Relaxed crystal structures

Gd2CrMo2O12 (Pba2), relaxed in r2SCAN:
{"group": "Pba2", "cell": {"a": 10.331, "b": 10.274, "c": 10.646}, "sites": [["Gd", "4c", 0.0095, 0.1896, 0], ["Gd", "4c", 0.1899, 0.4961, 0.4683], ["Cr", "4c", 0.0084, 0.2103, 0.3762], ["Mo", "4c", 0.2054, 0.5094, 0.0903], ["Mo", "4c", 0.2379, 0.7467, 0.7338], ["O", "4c", 0.0003, 0.6326, 0.4207], ["O", "4c", 0.0202, 0.2018, 0.2236], ["O", "4c", 0.1101, 0.3929, 0.0122], ["O", "4c", 0.1186, 0.821, 0.8278], ["O", "4c", 0.1275, 0.9921, 0.0467], ["O", "4c", 0.1214, 0.8638, 0.4248], ["O", "4c", 0.1496, 0.1714, 0.8346], ["O", "4c", 0.1621, 0.6701, 0.0532], ["O", "4c", 0.1385, 0.1465, 0.4376], ["O", "4c", 0.1656, 0.6292, 0.6364], ["O", "4c", 0.1862, 0.3626, 0.6367], ["O", "4c", 0.1909, 0.487, 0.2522]]}

PbMgMo3O12 (P21/c), relaxed in r2SCAN:
{"group": "P2_1/n", "cell": {"a": 9.283, "b": 9.627, "c": 13.103, "beta": 90.78}, "sites": [["Mg", "4e", 0.2507, 0.4703, 0.3826], ["Pb", "4e", 0.2483, 0.0274, 0.6171], ["Mo", "4e", 0.471, 0.2447, 0.0076], ["Mo", "4e", 0.3852, 0.1198, 0.3546], ["Mo", "4e", 0.3973, 0.379, 0.6449], ["O", "4e", 0.0724, 0.0713, 0.1712], ["O", "4e", 0.0721, 0.3864, 0.8951], ["O", "4e", 0.3264, 0.1565, 0.0583], ["O", "4e", 0.4108, 0.3744, 0.9176], ["O", "4e", 0.358, 0.0139, 0.2498], ["O", "4e", 0.2741, 0.4706, 0.7264], ["O", "4e", 0.0757, 0.3714, 0.4409], ["O", "4e", 0.0769, 0.1808, 0.6109], ["O", "4e", 0.2696, 0.0634, 0.4559], ["O", "4e", 0.3552, 0.4207, 0.5197], ["O", "4e", 0.3373, 0.2884, 0.3237], ["O", "4e", 0.3893, 0.1929, 0.661]]}

BiCuMo3O12 (P21/c), relaxed in r2SCAN:
{"group": "P2_1/n", "cell": {"a": 9.026, "b": 9.857, "c": 13.048, "beta": 90.73}, "sites": [["Cu", "4e", 0.254, 0.465, 0.3809], ["Bi", "4e", 0.2471, 0.0247, 0.6245], ["Mo", "4e", 0.459, 0.22, 0.0061], ["Mo", "4e", 0.3694, 0.1229, 0.3491], ["Mo", "4e", 0.4048, 0.3778, 0.6306], ["O", "4e", 0.0718, 0.0486, 0.1761], ["O", "4e", 0.0578, 0.3807, 0.8911], ["O", "4e", 0.2996, 0.1367, 0.0544], ["O", "4e", 0.4007, 0.347, 0.9189], ["O", "4e", 0.354, 0.0144, 0.2428], ["O", "4e", 0.2601, 0.4471, 0.7029], ["O", "4e", 0.0753, 0.3907, 0.4388], ["O", "4e", 0.061, 0.2044, 0.6065], ["O", "4e", 0.2605, 0.0613, 0.4513], ["O", "4e", 0.3709, 0.408, 0.4993], ["O", "4e", 0.3107, 0.2883, 0.3184], ["O", "4e", 0.4135, 0.2001, 0.6496]]}

BiCuSc2Mo6O24 (P21), relaxed in r2SCAN:
{"group": "P2_1", "cell": {"a": 9.261, "b": 9.628, "c": 12.67, "beta": 95.85}, "sites": [["Cu", "2a", -0.0495, 0.4663, 0.1224], ["Bi", "2a", 0.4511, 0.9661, 0.0965], ["Sc", "2a", 0.9783, 0.0241, 0.3607], ["Sc", "2a", 0.4792, 0.5302, 0.375], ["Mo", "2a", 0.2492, 0.2403, 0.7664], ["Mo", "2a", 0.0977, 0.1387, 0.1074], ["Mo", "2a", 0.1247, 0.3723, 0.3903], ["Mo", "2a", 0.3078, 0.7586, 0.7511], ["Mo", "2a", 0.3456, 0.8798, 0.384], ["Mo", "2a", 0.2999, 0.5916, 0.1026], ["O", "2a", 0.8858, 0.0527, 0.938], ["O", "2a", 0.844, 0.3907, 0.6474], ["O", "2a", 0.109, 0.1464, 0.8172], ["O", "2a", 0.1751, 0.3707, 0.6799], ["O", "2a", 0.1614, 0.0207, 1.0095], ["O", "2a", 0.0251, 0.4619, 0.4808], ["O", "2a", 0.7813, 0.3784, 0.1729], ["O", "2a", 0.8152, 0.1819, 0.3477], ["O", "2a", -0.0109, 0.0576, 0.1975], ["O", "2a", 0.0633, 0.418, 0.2588], ["O", "2a", 0.0099, 0.2939, 0.0592], ["O", "2a", 0.1115, 0.1908, 0.4067], ["O", "2a", 0.6917, 0.9174, 0.5794], ["O", "2a", 0.7398, 0.678, 0.8211], ["O", "2a", 0.4428, 0.8484, 0.6901], ["O", "2a", 0.3842, 0.6261, 0.8358], ["O", "2a", 0.3991, 1.0045, 0.4818], ["O", "2a", 0.4217, 0.4749, 0.0507], ["O", "2a", 0.6468, 0.6297, 0.306], ["O", "2a", 0.6333, 0.8163, 0.1289], ["O", "2a", 0.435, 0.9115, 0.2692], ["O", "2a", 0.3365, 0.5882, 0.2409], ["O", "2a", 0.3976, 0.7154, 0.4344], ["O", "2a", 0.3358, 0.7585, 0.0565]]}

CeBiMg2Mo6O24 (P21), relaxed in r2SCAN:
{"group": "P2_1", "cell": {"a": 9.479, "b": 9.767, "c": 13.404, "beta": 90.98}, "sites": [["Bi", "2a", 0.5003, 0.9718, 0.1317], ["Ce", "2a", 0.9992, 0.0262, 0.368], ["Mg", "2a", 0.0001, 0.4695, 0.1307], ["Mg", "2a", 0.5027, 0.5292, 0.3624], ["Mo", "2a", 0.2226, 0.2368, 0.76], ["Mo", "2a", 0.1349, 0.1221, 0.1016], ["Mo", "2a", 0.1511, 0.3851, 0.3868], ["Mo", "2a", 0.2795, 0.7598, 0.75], ["Mo", "2a", 0.3752, 0.8797, 0.3976], ["Mo", "2a", 0.3511, 0.619, 0.1059], ["O", "2a", 0.8216, 0.0685, 0.9153], ["O", "2a", 0.8101, 0.3888, 0.6346], ["O", "2a", 0.0826, 0.1497, 0.8115], ["O", "2a", 0.1557, 0.3669, 0.6768], ["O", "2a", 0.1009, 0.0166, 1.0005], ["O", "2a", 0.0414, 0.476, 0.4728], ["O", "2a", 0.8245, 0.3714, 0.1833], ["O", "2a", 0.8263, 0.1852, 0.3487], ["O", "2a", 0.0335, 0.064, 0.2055], ["O", "2a", 0.0998, 0.4237, 0.2654], ["O", "2a", 0.0839, 0.2882, 0.0741], ["O", "2a", 0.1374, 0.2034, 0.4063], ["O", "2a", 0.6751, 0.9322, 0.5937], ["O", "2a", 0.6794, 0.6169, 0.8645], ["O", "2a", 0.4199, 0.8485, 0.7], ["O", "2a", 0.3402, 0.6288, 0.8357], ["O", "2a", 0.4054, 0.9778, 0.5033], ["O", "2a", 0.4684, 0.5258, 0.0259], ["O", "2a", 0.678, 0.6243, 0.3096], ["O", "2a", 0.6694, 0.811, 0.1417], ["O", "2a", 0.4783, 0.9444, 0.296], ["O", "2a", 0.3996, 0.5839, 0.2283], ["O", "2a", 0.4246, 0.7118, 0.4206], ["O", "2a", 0.3584, 0.8018, 0.086]]}

BiMg2ScMo6O24 (P21), relaxed in r2SCAN:
{"group": "P2_1", "cell": {"a": 9.289, "b": 9.577, "c": 13.073, "beta": 90.6}, "sites": [["Bi", "2a", 0.5015, 0.9717, 0.1329], ["Sc", "2a", 0.997, 0.0293, 0.3684], ["Mg", "2a", 0.0013, 0.4687, 0.1339], ["Mg", "2a", 0.4986, 0.5291, 0.3703], ["Mo", "2a", 0.2246, 0.2478, 0.7623], ["Mo", "2a", 0.1366, 0.1177, 0.1054], ["Mo", "2a", 0.1468, 0.3798, 0.3947], ["Mo", "2a", 0.2811, 0.7533, 0.7461], ["Mo", "2a", 0.3624, 0.8831, 0.3933], ["Mo", "2a", 0.3546, 0.6204, 0.1029], ["O", "2a", 0.8197, 0.0715, 0.9225], ["O", "2a", 0.8198, 0.3963, 0.6451], ["O", "2a", 0.084, 0.1558, 0.8152], ["O", "2a", 0.1544, 0.3783, 0.6821], ["O", "2a", 0.1006, 0.009, 1.0028], ["O", "2a", 0.0358, 0.468, 0.485], ["O", "2a", 0.8247, 0.3684, 0.1865], ["O", "2a", 0.8225, 0.1736, 0.3512], ["O", "2a", 0.0302, 0.0665, 0.209], ["O", "2a", 0.1013, 0.4316, 0.2706], ["O", "2a", 0.0912, 0.2876, 0.0738], ["O", "2a", 0.1256, 0.1953, 0.4048], ["O", "2a", 0.6738, 0.9214, 0.5817], ["O", "2a", 0.6694, 0.61, 0.858], ["O", "2a", 0.4215, 0.8454, 0.6925], ["O", "2a", 0.3467, 0.6257, 0.8427], ["O", "2a", 0.3919, 0.9898, 0.4978], ["O", "2a", 0.4793, 0.5225, 0.0232], ["O", "2a", 0.6703, 0.6359, 0.3093], ["O", "2a", 0.664, 0.8213, 0.1303], ["O", "2a", 0.4853, 0.9353, 0.2891], ["O", "2a", 0.3956, 0.5801, 0.2275], ["O", "2a", 0.4049, 0.7123, 0.4241], ["O", "2a", 0.3615, 0.8098, 0.0866]]}

LiBiSc2Mo6O24 (P21), relaxed in r2SCAN:
{"group": "P2_1", "cell": {"a": 9.316, "b": 9.633, "c": 13.087, "beta": 90.48}, "sites": [["Bi", "2a", 0.5015, 0.9725, 0.1296], ["Sc", "2a", 0.9952, 0.0312, 0.3626], ["Li", "2a", -0.0007, 0.4633, 0.1294], ["Sc", "2a", 0.4949, 0.5271, 0.3688], ["Mo", "2a", 0.2256, 0.2504, 0.7653], ["Mo", "2a", 0.1398, 0.1176, 0.1046], ["Mo", "2a", 0.1413, 0.3772, 0.3991], ["Mo", "2a", 0.2805, 0.7516, 0.7466], ["Mo", "2a", 0.3635, 0.8854, 0.3912], ["Mo", "2a", 0.349, 0.6218, 0.1029], ["O", "2a", 0.8211, 0.0757, 0.9266], ["O", "2a", 0.815, 0.3986, 0.6489], ["O", "2a", 0.0873, 0.1603, 0.8163], ["O", "2a", 0.1556, 0.3791, 0.6841], ["O", "2a", 0.108, 0.0094, 1.0033], ["O", "2a", 0.0296, 0.462, 0.4899], ["O", "2a", 0.8243, 0.3654, 0.1891], ["O", "2a", 0.8214, 0.1725, 0.3517], ["O", "2a", 0.0291, 0.0685, 0.209], ["O", "2a", 0.0962, 0.4296, 0.278], ["O", "2a", 0.0987, 0.2844, 0.07], ["O", "2a", 0.1233, 0.1933, 0.4069], ["O", "2a", 0.6758, 0.9221, 0.5764], ["O", "2a", 0.6642, 0.6097, 0.8552], ["O", "2a", 0.4243, 0.8444, 0.692], ["O", "2a", 0.3457, 0.6249, 0.8422], ["O", "2a", 0.3917, 0.996, 0.4955], ["O", "2a", 0.4766, 0.5248, 0.0253], ["O", "2a", 0.6666, 0.6366, 0.3068], ["O", "2a", 0.6637, 0.8242, 0.1273], ["O", "2a", 0.4862, 0.9309, 0.2887], ["O", "2a", 0.3843, 0.5795, 0.2302], ["O", "2a", 0.4032, 0.7146, 0.4261], ["O", "2a", 0.3606, 0.8099, 0.0875]]}

BiMg2ScMo6O24 (Pc), relaxed in r2SCAN:
{"group": "Pn", "cell": {"a": 9.291, "b": 9.571, "c": 13.08, "beta": 90.58}, "sites": [["Bi", "2a", 0.2481, 0.7779, 0.6161], ["Sc", "2a", 0.7527, 0.7211, 0.382], ["Mg", "2a", 0.2514, 0.2209, 0.3799], ["Mg", "2a", 0.7489, 0.2813, 0.616], ["Mo", "2a", 0.4735, 0.9963, 0.0082], ["Mo", "2a", 0.3853, 0.8643, 0.3555], ["Mo", "2a", 0.3972, 0.1272, 0.6434], ["Mo", "2a", 0.5301, 0.5017, 0.9925], ["Mo", "2a", 0.6104, 0.6297, 0.6433], ["Mo", "2a", 0.6057, 0.3678, 0.3522], ["O", "2a", 0.0725, 0.8228, 0.1673], ["O", "2a", 0.0681, 0.1516, 0.8927], ["O", "2a", 0.3332, 0.9032, 0.0605], ["O", "2a", 0.4014, 0.1288, 0.9295], ["O", "2a", 0.3544, 0.7602, 0.2499], ["O", "2a", 0.2832, 0.2083, 0.7333], ["O", "2a", 0.0757, 0.1145, 0.4337], ["O", "2a", 0.0867, 0.9318, 0.6136], ["O", "2a", 0.2635, 0.8073, 0.4581], ["O", "2a", 0.3478, 0.1784, 0.5212], ["O", "2a", 0.3446, 0.0366, 0.3271], ["O", "2a", 0.3957, 0.9345, 0.6508], ["O", "2a", 0.9273, 0.6723, 0.8279], ["O", "2a", 0.9164, 0.3662, 0.1089], ["O", "2a", 0.6706, 0.5925, 0.9378], ["O", "2a", 0.5939, 0.3743, 0.089], ["O", "2a", 0.6478, 0.7406, 0.7443], ["O", "2a", 0.7254, 0.2616, 0.271], ["O", "2a", 0.9235, 0.3818, 0.5581], ["O", "2a", 0.9261, 0.5779, 0.3948], ["O", "2a", 0.7139, 0.6782, 0.5366], ["O", "2a", 0.6456, 0.3264, 0.4779], ["O", "2a", 0.659, 0.4613, 0.6764], ["O", "2a", 0.6307, 0.5492, 0.3341]]}

BiMg2AlMo6O24 (Pc), relaxed in r2SCAN:
{"group": "Pn", "cell": {"a": 9.146, "b": 9.433, "c": 12.837, "beta": 90.66}, "sites": [["Bi", "2a", 0.2513, 0.7785, 0.6172], ["Al", "2a", 0.7565, 0.7179, 0.3846], ["Mg", "2a", 0.2556, 0.2195, 0.3778], ["Mg", "2a", 0.7511, 0.2826, 0.6175], ["Mo", "2a", 0.4674, 0.0027, 0.0023], ["Mo", "2a", 0.4077, 0.8661, 0.3568], ["Mo", "2a", 0.3914, 0.1392, 0.6532], ["Mo", "2a", 0.5256, 0.4972, 0.9815], ["Mo", "2a", 0.6243, 0.6347, 0.6384], ["Mo", "2a", 0.6052, 0.3823, 0.3539], ["O", "2a", 0.0711, 0.8137, 0.1754], ["O", "2a", 0.0919, 0.159, 0.8965], ["O", "2a", 0.3264, 0.9042, 0.0535], ["O", "2a", 0.3911, 0.1398, 0.9259], ["O", "2a", 0.3719, 0.7676, 0.2463], ["O", "2a", 0.2795, 0.2237, 0.746], ["O", "2a", 0.0755, 0.1043, 0.4249], ["O", "2a", 0.0803, 0.9276, 0.6119], ["O", "2a", 0.2766, 0.8128, 0.4574], ["O", "2a", 0.3385, 0.1911, 0.529], ["O", "2a", 0.3753, 0.044, 0.3327], ["O", "2a", 0.3886, 0.9438, 0.661], ["O", "2a", 0.9254, 0.6563, 0.8236], ["O", "2a", 0.9268, 0.363, 0.1061], ["O", "2a", 0.6637, 0.59, 0.9215], ["O", "2a", 0.5976, 0.3756, 0.0819], ["O", "2a", 0.6627, 0.7597, 0.733], ["O", "2a", 0.7294, 0.2748, 0.2728], ["O", "2a", 0.9208, 0.382, 0.5483], ["O", "2a", 0.9177, 0.5886, 0.3846], ["O", "2a", 0.7283, 0.671, 0.5262], ["O", "2a", 0.6359, 0.3357, 0.4824], ["O", "2a", 0.6745, 0.4689, 0.6832], ["O", "2a", 0.6341, 0.5669, 0.3406]]}

BiMg2AlMo6O24 (R3), relaxed in r2SCAN:
{"group": "R3", "cell": {"a": 9.16, "c": 24.174}, "sites": [["Bi", "3a", 0, 0, 0.1445], ["Mg", "3a", 0, 0, 0.3607], ["Al", "3a", 0, 0, 0.6433], ["Mg", "3a", 0, 0, 0.857], ["Mo", "9b", 0.2782, -0.0143, 0.2507], ["Mo", "9b", 0.7249, 0.0012, 0.7493], ["O", "9b", 0.1187, 0.9035, 0.1947], ["O", "9b", 0.2148, 0.1196, 0.0956], ["O", "9b", 0.1851, 0.0096, 0.3094], ["O", "9b", -0.0126, 0.8093, 0.4078], ["O", "9b", 0.866, 0.0706, 0.804], ["O", "9b", 0.7844, 0.8462, 0.9008], ["O", "9b", 0.8301, 0.9977, 0.6887], ["O", "9b", 1.0079, 0.1704, 0.5978]]}
